Relaxed structures: amorphous Sn54Hf26Ga20 oxide

A learned potential made each cell by melting and quenching, and DFT then relaxed it at 0 K.

A cell of the glass, with its volume free (Ga6Hf9O63Sn18), relaxed in r2SCAN+rVV10:
96
Lattice="10.5107 0 0 0 10.5107 0 0 0 10.5107" pbc="T T T"
O 9.854 0.207 0.127
O 4.446 3.837 0.21
O 6.236 8.283 0.182
Sn 0.358 7.665 0.424
O 4.1 10.06 0.455
Hf 3.893 1.909 0.55
O 1.885 3.534 0.623
O 7.386 5.378 0.608
O 4.874 6.244 0.676
O 1.994 0.966 0.876
Sn 3.068 5.223 0.948
O 9.753 4.049 0.983
Sn 6.125 10.092 1.196
Sn 7.914 3.448 1.432
O 1.256 6.084 1.423
Sn 7.526 7.271 1.37
O 3.168 7.931 1.507
O 5.508 1.436 1.661
Ga 2.558 9.687 1.706
O 7.97 9.375 1.766
O 9.437 7.03 1.883
O 0.689 9.113 1.881
Sn 9.63 10.383 2.338
O 8.945 1.782 2.351
Ga 1.559 2.372 2.412
O 3.407 2.531 2.626
Sn 10.397 5.357 2.624
Ga 4.654 7.038 2.615
O 5.407 8.869 2.631
O 3.399 5.547 2.933
O 6.508 6.556 3.01
O 7.02 3.084 3.137
O 0.597 0.963 3.426
O 0.562 3.608 3.387
O 3.034 10.319 3.368
O 8.705 4.769 3.45
Hf 5.191 2.407 3.676
O 6.015 0.523 4.202
Hf 9.141 2.783 4.267
O 0.585 6.531 4.27
O 3.901 7.609 4.3
O 8.878 9.357 4.288
Sn 4.64 9.499 4.372
O 5.338 4.318 4.464
Sn 7.074 5.422 4.637
Ga 1.773 0.156 4.748
Sn 2.544 6.304 4.748
Sn 9.824 7.886 5.236
O 8.629 1.254 5.366
O 6.137 8.726 5.505
O 0.922 9.171 5.508
O 4.634 2.251 5.591
O 7.76 3.731 5.643
O 8.342 6.637 5.729
Sn 7.338 10.357 5.695
O 2.815 4.681 5.813
O 2.033 1.52 5.939
O 3.469 9.983 5.884
O 10.249 3.299 6.02
O 5.742 6.041 6.107
Hf 4.816 4.125 6.49
Sn 1.552 3.226 6.808
O 2.466 7.218 6.766
O 5.974 0.592 7.127
Hf 3.905 1.03 7.139
Ga 8.705 3.133 7.147
O 10.328 7.511 7.201
Sn 6.137 7.664 7.225
O 7.789 9.037 7.409
Sn 1.465 8.865 7.479
O 3.373 2.973 7.62
O 6.216 3.564 7.945
O 8.407 1.563 8.134
O 1.398 4.76 8.117
Ga 2.788 5.955 8.091
O 10.405 10.16 8.055
O 4.518 5.382 8.237
O 2.473 10.493 8.212
O 4.621 8.332 8.32
O 9.129 4.419 8.441
Sn 9.053 6.495 8.363
O 7.068 6.419 8.566
Sn 6.507 1.724 8.77
O 0.697 2.36 8.754
Hf 8.675 9.969 9.052
O 4.564 1.457 9.219
Hf 1.016 0.546 9.552
Hf 5.955 4.842 9.661
O 10.481 6.115 9.711
O 1.462 8.819 9.693
Hf 0.31 4.095 9.754
O 2.707 6.534 9.837
O 9 8.107 9.851
O 7.036 0.227 10.004
Sn 4.176 8.025 10.229
O 6.955 3.064 10.273

A cell of the glass, with its volume free (Ga8Hf9O68Sn19), relaxed in r2SCAN+rVV10:
104
Lattice="10.997 0 0 0 10.997 0 0 0 10.997" pbc="T T T"
O 1.481 2.643 0.235
O 8.77 2.84 0.391
O 6.836 0.967 0.58
Sn 5.518 10.435 0.721
Sn 9.307 5.751 0.811
O 4.121 8.853 0.848
O 7.796 7.164 0.899
O 10.887 4.53 1.004
O 1.689 8.223 1.126
Sn 2.478 10.094 1.143
Ga 10.764 2.705 1.223
O 2.553 5.708 1.227
O 8.618 9.909 1.201
O 3.909 0.453 1.342
Sn 6.865 3.063 1.263
O 10.317 0.887 1.364
O 5.124 3.865 1.764
O 7.812 4.829 1.941
Ga 6.956 6.417 2.359
O 10.371 6.634 2.398
O 6.117 9.371 2.421
O 5.182 6.64 2.573
Sn 1.392 6.87 2.608
O 7.628 2.013 2.778
O 0.709 2.458 2.895
O 1.555 10.497 2.901
Ga 0.122 0.662 2.98
Sn 8.041 9.431 3.086
Sn 4.273 4.893 3.153
Ga 4.692 8.36 3.429
O 2.255 4.994 3.65
O 7.837 7.469 3.612
O 2.998 7.546 3.707
O 9.963 9.015 3.675
O 4.17 10.17 4.15
O 4.06 3.078 4.247
Hf 2.006 2.996 4.377
Sn 9.683 7.01 4.391
O 10.323 0.408 4.563
Sn 7.253 1.76 4.633
O 9.422 5.089 4.572
O 0.717 6.972 4.613
Ga 2.466 10.572 4.566
O 7.423 10.646 4.59
O 4.519 5.573 5.083
O 5.651 8.299 5.103
O 1.822 1.181 5.188
O 6.664 3.673 5.171
Ga 10.625 9.685 5.369
Hf 2.374 6.113 5.528
O 8.881 2.334 5.613
O 0.543 3.417 5.634
O 5.643 1.276 5.721
Sn 5.599 10.26 5.652
O 1.492 9.53 5.759
Sn 4.885 3.549 6.147
Sn 8.464 4.354 6.086
O 9.478 8.379 6.106
Hf 10.731 1.59 6.245
O 7.263 6.14 6.243
O 2.821 4.056 6.29
Ga 5.433 6.824 6.29
O 3.433 7.357 6.627
O 10.119 10.802 7.01
O 1.113 5.881 7.138
O 4.145 10.01 7.127
O 6.862 10.11 7.379
O 9.422 5.726 7.528
Sn 2.444 8.855 7.494
O 10.161 3.067 7.565
Hf 1.133 3.915 7.596
O 5.245 5.141 7.553
Sn 8.771 9.527 7.667
O 1.377 1.758 7.814
O 7.597 3.954 7.893
O 4.88 2.596 8.006
O 5.983 7.568 8.014
O 0.627 8.467 8.147
Hf 7.463 6.074 8.247
Hf 10.832 6.718 8.677
O 8.607 7.794 8.717
Sn 5.383 9.35 8.711
O 7.889 1.57 9.165
Ga 6.051 1.652 9.18
Hf 9.033 3.351 9.23
O 2.649 3.926 9.2
O 3.506 8.584 9.229
Sn 4.631 4.278 9.254
O 0.045 4.557 9.334
O 9.121 10.141 9.608
O 5.075 0.135 9.662
Sn 1.229 1.338 9.722
O 1.658 6.5 9.835
O 10.307 1.697 9.88
O 8.367 5.175 10.03
O 5.931 3.178 10.344
O 4.611 5.934 10.32
O 6.546 9.141 10.399
O 1.64 10.589 10.405
O 10.144 7.228 10.634
Sn 8.52 8.529 10.682
Sn 1.534 4.668 10.766
Hf 3.261 7.275 10.81
Hf 8.787 0.691 10.939

A cell of the glass, with its volume free (Ga6Hf9O65Sn19), relaxed in r2SCAN+rVV10:
99
Lattice="10.8501 0 0 0 10.8501 0 0 0 10.8501" pbc="T T T"
O 5.223 6.303 0.07
O 5.283 0.91 0.217
O 4.776 3.77 0.22
O 2.564 2.327 0.299
O 2.634 7.286 0.262
O 2.766 10.184 0.287
Hf 6.624 4.732 0.547
O 7.626 2.396 0.651
Sn 3.389 5.337 0.701
O 10.333 2.464 0.852
O 8.779 4.594 0.902
O 10.555 7.112 0.883
Ga 3.517 0.87 1.07
O 8.188 8.907 1.109
O 1.482 4.802 1.364
Sn 6.23 7.933 1.444
Ga 2.854 8.7 1.422
Ga 6.219 1.808 1.773
Sn 1.248 2.823 1.843
O 6.786 6.167 2.133
O 4.487 8.81 2.233
Hf 8.751 3.085 2.369
O 6.495 3.667 2.374
O 1.997 0.95 2.457
O 3.974 5.824 2.464
O 4.619 1.275 2.578
Sn 0.478 6.623 2.571
O 1.586 8.358 2.728
O 7.679 1.398 3.059
Sn 8.769 9.078 3.145
O 10.342 10.274 3.119
O 6.733 8.784 3.219
O 10.609 2.923 3.275
O 2.656 3.257 3.568
O 9.655 7.288 3.617
Ga 6.557 5.095 3.681
O 8.48 4.497 3.8
O 1.231 5.636 4.031
Sn 3.267 1.382 4.063
Sn 1.13 9.847 4.13
Sn 3.183 5.202 4.158
Sn 4.932 9.104 4.281
O 3.151 10.177 4.312
O 3.999 7.321 4.687
O 5.082 4.747 4.819
O 5.609 0.153 4.945
Ga 7.475 0.918 4.856
Ga 10.706 2.178 4.885
O 8.226 9.943 4.918
O 6.985 6.402 5.033
O 1.235 0.911 5.127
Hf 8.953 5.898 5.266
O 9.236 1.425 5.611
O 0.714 8.903 5.778
O 3.595 1.693 6.038
O 6.667 2.392 5.973
Sn 5.128 6.461 6.116
O 5.762 8.488 6.103
O 0.626 3.192 6.215
O 3.037 5.386 6.204
O 10.775 6.108 6.224
O 8.897 7.578 6.481
O 8.533 4.555 6.614
Hf 7.592 9.027 6.641
Sn 5.373 1.093 6.833
Sn 1.284 4.922 7.02
O 7.315 0.168 7.116
Hf 1.822 1.732 7.09
Hf 10.773 7.944 7.288
Sn 9.225 0.736 7.507
Hf 7.096 3.739 7.58
O 6.133 5.66 7.703
O 9.514 9.654 7.808
O 0.293 0.906 8.149
O 2.189 3.44 8.072
O 4.362 7.465 8.135
O 5.214 2.66 8.245
O 4.899 10.578 8.175
O 8.574 2.379 8.311
O 1.13 6.461 8.282
O 1.634 8.911 8.583
O 7.188 8.686 8.665
O 2.754 1.11 8.83
Sn 2.699 7.229 9.124
Sn 6.06 7.113 9.217
O 9.828 7.649 9.246
O 10.218 4.486 9.445
Hf 3.647 3.056 9.469
O 7.358 4.136 9.566
O 3.14 5.141 9.576
Sn 1.449 10.609 9.603
Sn 6.101 10.496 9.697
O 8.028 0.135 9.847
Sn 9.087 9.303 10.093
Hf 9.07 2.995 10.167
Sn 9.574 6.045 10.426
O 7.596 6.558 10.468
O 5.559 8.786 10.59
O 10.698 10.301 10.656

A cell of the glass, with its volume free (Ga8Hf9O68Sn19), relaxed in r2SCAN+rVV10:
104
Lattice="10.9488 0 0 0 10.9488 0 0 0 10.9488" pbc="T T T"
O 2.088 1.908 0.047
O 2.042 5.046 0.269
Ga 3.864 5.604 0.363
Ga 2.933 9.039 0.39
O 1.104 9.449 0.788
O 5.122 4.297 1.114
Hf 6.744 9.321 1.081
O 8.327 2.573 1.238
O 10.748 3.846 1.227
O 4.598 9.498 1.213
O 10.038 6.527 1.306
O 8.912 9.726 1.288
Sn 6.201 2.419 1.388
O 0.004 0.894 1.516
O 4.565 1.31 1.528
Ga 8.289 5.94 1.533
O 6.976 0.401 1.685
Ga 2.922 2.099 1.684
Sn 0.772 5.408 1.843
Hf 10.538 8.54 1.806
Sn 8.988 0.751 1.927
O 7.315 7.567 1.899
O 4.14 6.539 1.995
O 1.422 7.324 2.108
O 2.502 3.69 2.447
O 2.549 0.687 2.839
Sn 5.343 5.127 2.933
Sn 4.388 10.616 2.927
O 7.481 5.113 2.97
O 5.728 3.142 3.295
O 10.923 9.813 3.259
Ga 0.778 0.666 3.419
Sn 2.861 7.073 3.491
O 9.515 7.692 3.496
O 3.06 9.157 3.589
O 5.98 9.365 3.605
O 9.639 0.934 3.799
O 1.104 5.587 3.901
Hf 7.478 7.879 4.014
O 5.781 6.702 4.118
O 3.743 5.241 4.246
O 5.403 0.725 4.334
O 0.745 2.445 4.296
Sn 2.257 3.803 4.423
O 9.813 4.548 4.754
O 7.859 2.827 4.909
Ga 7.889 4.75 4.86
O 8.132 9.637 4.861
Hf 10.332 6.529 4.957
Hf 5.795 2.561 5.242
Sn 10.129 9.954 5.153
Hf 9.831 2.485 5.262
O 8.272 6.549 5.338
O 0.579 8.188 5.275
O 1.071 10.869 5.276
O 3.712 2.71 5.446
O 3.152 7.443 5.465
Sn 2.335 9.331 5.559
Ga 4.905 6.823 5.705
Hf 6.208 10.257 5.65
O 6.278 4.561 5.95
O 6.139 8.19 6.22
O 4.137 10.138 6.231
O 9.56 0.679 6.323
O 1.873 4.297 6.345
O 6.405 1.18 6.598
O 10.427 6.381 6.987
O 10.322 3.125 7.055
O 9.874 9.143 7.051
O 4.467 5.928 7.221
Sn 2.985 2.891 7.363
O 2.002 9.005 7.611
O 7.377 9.995 7.576
Hf 0.326 4.683 7.656
O 2.497 1.09 7.794
O 4.91 3.106 7.922
Sn 6.009 4.865 8.074
Sn 0.236 8.067 8.107
Sn 9.218 10.801 8.087
Sn 6.581 8.347 8.311
Hf 3.546 10.445 8.278
O 7.541 3.568 8.36
O 1.509 6.476 8.441
O 7.323 6.452 8.426
O 4.586 8.5 8.508
Sn 6.355 1.699 8.586
Sn 3.413 6.889 8.697
O 1.831 3.765 8.797
O 5.183 0.226 9.014
O 8.213 1.136 9.221
O 10.76 10.259 9.246
O 10.109 4.605 9.411
Ga 8.914 6.133 9.536
O 4.673 5.525 9.618
O 9.873 7.654 9.556
O 10.49 2.049 10.037
Sn 8.62 3.086 10.143
O 2.627 10.371 10.068
O 6.926 8.777 10.216
O 6.476 2.621 10.391
Sn 0.887 3.468 10.54
O 3.162 7.389 10.625
Sn 0.812 0.285 10.673
O 8.012 5.125 10.84

A cell of the glass, with its volume free (Ga6Hf9O65Sn19), relaxed in r2SCAN+rVV10:
99
Lattice="10.6413 0 0 0 10.6413 0 0 0 10.6413" pbc="T T T"
Sn 3.487 2.191 0.03
Sn 3.463 5.607 0.099
Hf 0.881 8.563 0.385
O 9.955 4.471 0.596
O 7.547 10.229 0.586
Ga 6.475 1.349 0.842
O 5.31 5.628 0.871
O 2.205 6.889 1.008
O 5.109 2.697 1.134
O 10.614 10.329 1.13
O 7.667 7.345 1.312
O 2.99 0.869 1.472
O 7.999 2.345 1.598
Hf 0.978 3.889 1.62
O 4.811 8.737 1.554
O 3.008 4.367 1.676
Sn 9.446 6.254 1.896
Sn 6.81 9.079 2.081
O 2.052 9.2 2.118
O 5.858 0.291 2.288
O 10.503 8.002 2.259
O 0.457 2.283 2.449
Sn 1.23 0.492 2.481
Hf 4.82 4.145 2.641
O 8.05 4.954 2.624
O 0.554 5.543 2.74
Hf 1.887 7.256 3.085
Hf 4.087 10.132 3.074
Sn 8.005 3.091 3.488
O 8.196 9.872 3.456
O 5.655 5.794 3.624
O 6.055 2.975 3.671
O 2.604 0.546 3.968
O 8.924 7.004 4.006
O 3.429 8.373 4.021
O 6.029 8.613 3.994
O 3.671 3.34 4.137
Sn 9.818 8.867 4.091
O 2.956 5.867 4.206
Ga 7.405 6.008 4.234
O 0.205 10.549 4.231
O 9.374 2.363 4.567
O 5.03 0.286 4.71
O 0.795 7.727 4.731
Sn 4.665 7.058 4.814
Ga 2.23 4.251 5.072
Sn 6.958 10.334 5.077
O 1.154 2.661 5.23
O 8.057 4.55 5.214
Hf 4.897 2.259 5.465
O 0.37 4.936 5.484
O 6.86 1.689 5.622
Sn 1.507 0.743 5.665
O 6.529 6.774 5.975
Sn 10.33 6.676 6.066
O 9.369 8.457 6.146
O 8.686 0.275 6.192
Hf 10.058 3.249 6.176
O 3.264 1.256 6.404
O 5.436 4.103 6.394
O 3.986 6.926 6.739
O 2.715 4.03 6.816
O 1.343 9.653 6.917
O 6.464 9.752 6.944
Sn 7.205 4.84 7.038
O 0.183 1.431 7.296
O 9.006 5.789 7.352
Sn 9.962 9.938 7.449
O 8.27 3.128 7.464
O 5.371 1.756 7.637
Hf 7.356 1.345 7.651
Hf 6.005 7.986 7.707
O 4.073 9.198 7.697
Sn 4.09 4.924 7.774
O 0.666 7.019 7.824
Sn 2.442 8.018 7.904
Sn 3.942 0.485 8.091
O 0.142 4.009 8.265
O 5.907 5.705 8.396
O 8.424 10.558 8.619
O 2.963 6.255 8.935
O 7.589 7.64 8.85
Ga 0.817 2.404 8.972
O 2.435 1.354 9.092
Sn 9.96 5.595 9.159
O 10.54 9.475 9.398
O 4.026 3.943 9.585
O 5.196 7.842 9.676
O 7.236 1.986 9.818
O 8.034 4.947 9.811
O 2.505 8.902 9.82
O 4.711 0.328 10.017
O 9.931 1.978 10.045
Sn 6.707 6.503 10.282
Sn 9.238 0.144 10.398
O 1.679 3.23 10.502
Ga 4.245 9.192 10.514
Ga 8.515 3.207 10.596
O 10.22 6.951 10.6

A cell of the glass, with its volume free (Ga8Hf9O66Sn18), relaxed in r2SCAN+rVV10:
101
Lattice="10.8033 0 0 0 10.8033 0 0 0 10.8033" pbc="T T T"
O 2.312 2.561 0.124
O 2.005 10.676 0.228
Ga 7.002 10.353 0.266
O 1.325 5.341 0.386
Ga 10.3 5.598 0.432
O 7.505 8.381 0.418
O 5.66 6.433 0.518
O 3.411 8.51 0.462
O 10.13 1.278 0.76
O 9.878 3.938 1.074
O 5.013 3.478 1.178
Sn 1.525 9.037 1.329
O 10.319 9.382 1.345
O 9.445 6.922 1.42
Ga 3.101 2.411 1.749
O 3.193 6.327 1.672
O 4.384 1.026 1.76
O 7.91 2.775 1.924
O 7.002 0.223 1.971
Sn 6.09 2.05 2.141
Hf 4.859 7.224 2.176
O 5.24 9.122 2.717
Hf 1.765 5.533 2.829
O 0.913 7.464 2.826
O 2.195 1.061 2.966
Sn 9.414 3.539 3
Sn 9.84 8.126 2.997
O 2.701 9.024 2.975
O 2.311 3.561 3.067
Sn 3.758 10.651 3.361
O 5.644 6.03 3.456
O 10.69 5.006 3.566
O 8.651 9.595 3.56
Hf 6.745 9.987 3.775
O 10.386 1.999 3.888
O 5.897 3.013 3.935
O 0.245 9.6 4.138
O 5.371 0.611 4.239
Ga 1.452 2.228 4.187
O 8.381 4.428 4.523
O 2.485 6.198 4.5
O 9.018 7.142 4.579
O 7.769 0.868 4.734
Sn 6.381 4.781 4.789
Sn 9.705 0.137 4.871
Hf 1.883 8.526 4.9
O 3.209 10.146 5.242
O 6.288 8.767 5.267
Sn 9.915 5.546 5.558
Sn 6.217 1.737 5.739
O 1.613 1.807 5.949
O 0.73 4.392 6.032
O 6.579 6.293 6.1
O 0.655 7.124 6.111
Sn 7.851 7.958 6.168
O 3.223 7.685 6.392
O 8.889 9.652 6.387
O 4.302 1.799 6.514
O 6.285 3.612 6.451
Sn 2.214 5.704 6.546
O 1.186 9.702 6.488
O 9.891 1.187 6.578
O 4.189 5.239 6.644
Hf 2.704 0.329 7.086
O 8.994 6.61 7.12
Sn 5.003 7.145 7.074
O 9.369 4.05 7.22
Hf 0.246 2.754 7.4
Ga 4.273 3.489 7.369
O 6.897 0.869 7.555
O 2.414 3.763 7.857
Sn 1.028 8.342 7.942
O 6.594 8.294 7.861
Sn 8.832 0.09 8
O 1.268 1.134 8.368
Hf 8.37 5.204 8.495
O 1.741 6.487 8.453
O 2.601 9.474 8.507
O 10.224 9.144 8.729
O 4.035 0.638 8.822
O 5.243 3.155 8.921
O 6.456 5.863 8.899
Ga 5.728 1.352 8.962
O 9.457 1.741 8.98
O 4.32 7.401 8.996
O 0.343 3.411 9.398
O 9.448 6.358 9.737
Ga 2.058 4.033 9.774
Sn 6.146 7.798 9.812
O 8.359 10.09 9.787
O 3.641 5.004 10.011
Ga 3.583 10.02 10.004
O 7.686 4.03 10.087
O 5.473 9.712 10.209
Sn 0.797 1.369 10.281
Hf 2.744 6.796 10.326
Sn 5.599 4.542 10.352
O 6.814 1.437 10.518
O 0.928 7.884 10.543
Hf 9.503 8.411 10.528
Sn 8.703 2.441 10.786
